Relaxed structures: Fm-3m Pt(100) on Pm-3m TlCl(110)

8 cells of Pt(100) on 3 of TlCl(110), with [011] along [1-10]; the film is strained by +2.3% and −3.5% in the plane and +0.8% along its normal. The learned potential PET-MAD placed the film on the substrate, for up to three pairs of terminations. DFT then relaxed up to 6 Å on each side of the interface, with the rest of the substrate held and the rest of the film rigid, and the same atoms of each slab alone.

The interface (Cl21Pt48Tl21), relaxed in r2SCAN+rVV10:
90
Lattice="0 5.3686 0 -11.3886 0 0 0 0 43.2" pbc="T T F"
Tl -7.603 5.367 7.33
Tl -3.807 5.367 7.33
Tl -0.011 5.367 7.33
Cl -9.5 2.689 7.398
Cl -5.704 2.689 7.398
Cl -1.908 2.689 7.398
Cl -9.493 0 9.957
Cl -5.697 0 9.957
Cl -1.9 0 9.957
Tl -11.385 2.684 10.013
Tl -7.589 2.684 10.013
Tl -3.793 2.684 10.013
Tl -7.592 0 12.764
Tl -3.796 0 12.764
Tl 0 0 12.764
Cl -9.491 2.684 12.764
Cl -5.694 2.684 12.764
Cl -1.898 2.684 12.764
Cl -9.491 0 15.448
Cl -5.694 0 15.448
Cl -1.898 0 15.448
Tl -7.592 2.684 15.448
Tl -3.796 2.684 15.448
Tl 0 2.684 15.448
Tl -7.592 0 18.132
Tl -3.796 0 18.132
Tl 0 0 18.132
Cl -9.491 2.684 18.132
Cl -5.694 2.684 18.132
Cl -1.898 2.684 18.132
Cl -9.482 5.363 20.704
Cl -1.895 5.364 20.705
Tl -11.381 2.679 20.797
Tl -7.586 2.678 20.768
Tl -3.788 2.679 20.769
Cl -5.688 5.364 20.788
Cl -9.517 2.662 23.52
Cl -1.84 2.662 23.524
Tl -7.721 5.348 23.507
Tl -3.65 5.348 23.5
Tl -11.372 5.349 23.592
Cl -5.671 2.662 24.065
Pt -9.977 2.66 25.886
Pt -1.357 2.659 25.887
Pt -9.887 5.344 26.042
Pt -1.44 5.343 26.05
Pt -7.182 2.658 26.096
Pt -4.149 2.659 26.101
Pt -7.076 5.343 26.181
Pt -4.249 5.343 26.182
Pt -11.357 1.333 27.953
Pt -8.546 1.33 28.045
Pt -2.781 1.33 28.049
Pt -11.357 3.986 27.954
Pt -8.546 3.988 28.045
Pt -2.781 3.988 28.049
Pt -5.664 1.325 28.087
Pt -5.664 3.992 28.087
Pt -9.958 2.659 29.994
Pt -7.104 2.658 30.016
Pt -4.225 2.658 30.017
Pt -1.368 2.659 29.995
Pt -9.958 5.343 29.973
Pt -7.105 5.342 30.025
Pt -4.223 5.343 30.026
Pt -1.367 5.343 29.973
Pt -11.357 1.316 31.975
Pt -8.51 1.316 31.975
Pt -5.663 1.316 31.975
Pt -2.816 1.316 31.975
Pt -11.357 4 31.975
Pt -8.51 4 31.975
Pt -5.663 4 31.975
Pt -2.816 4 31.975
Pt -9.933 2.657 33.949
Pt -7.086 2.657 33.949
Pt -4.239 2.657 33.949
Pt -1.392 2.657 33.949
Pt -9.933 5.341 33.949
Pt -7.086 5.341 33.949
Pt -4.239 5.341 33.949
Pt -1.392 5.341 33.949
Pt -11.356 1.317 35.877
Pt -8.509 1.317 35.877
Pt -5.662 1.317 35.877
Pt -2.815 1.317 35.877
Pt -11.356 4.001 35.877
Pt -8.509 4.001 35.877
Pt -5.662 4.001 35.877
Pt -2.815 4.001 35.877

The strained slab of Fm-3m Pt(100) alone (Pt48), relaxed in r2SCAN+rVV10:
48
Lattice="0 5.3686 0 -11.3886 0 0 0 0 23.04" pbc="T T F"
Pt -9.927 2.657 6.633
Pt -7.08 2.657 6.634
Pt -4.235 2.657 6.634
Pt -1.387 2.657 6.633
Pt -9.926 5.341 6.633
Pt -7.08 5.341 6.634
Pt -4.237 5.341 6.634
Pt -1.387 5.341 6.633
Pt -11.352 1.315 8.564
Pt -8.504 1.314 8.566
Pt -5.658 1.315 8.567
Pt -2.811 1.314 8.564
Pt -11.352 3.999 8.564
Pt -8.504 3.999 8.566
Pt -5.658 3.999 8.567
Pt -2.811 3.999 8.564
Pt -9.929 2.656 10.527
Pt -7.081 2.656 10.528
Pt -4.233 2.656 10.528
Pt -1.387 2.656 10.527
Pt -9.929 5.34 10.527
Pt -7.082 5.34 10.528
Pt -4.233 5.34 10.528
Pt -1.387 5.34 10.526
Pt -11.351 1.313 12.504
Pt -8.504 1.313 12.504
Pt -5.657 1.313 12.504
Pt -2.81 1.313 12.504
Pt -11.351 3.998 12.504
Pt -8.504 3.998 12.504
Pt -5.657 3.998 12.504
Pt -2.81 3.998 12.504
Pt -9.927 2.655 14.477
Pt -7.08 2.655 14.477
Pt -4.233 2.655 14.477
Pt -1.385 2.655 14.477
Pt -9.927 5.339 14.477
Pt -7.08 5.339 14.477
Pt -4.233 5.339 14.477
Pt -1.385 5.339 14.477
Pt -11.35 1.314 16.406
Pt -8.503 1.314 16.406
Pt -5.656 1.314 16.406
Pt -2.809 1.314 16.406
Pt -11.35 3.999 16.406
Pt -8.503 3.999 16.406
Pt -5.656 3.999 16.406
Pt -2.809 3.999 16.406
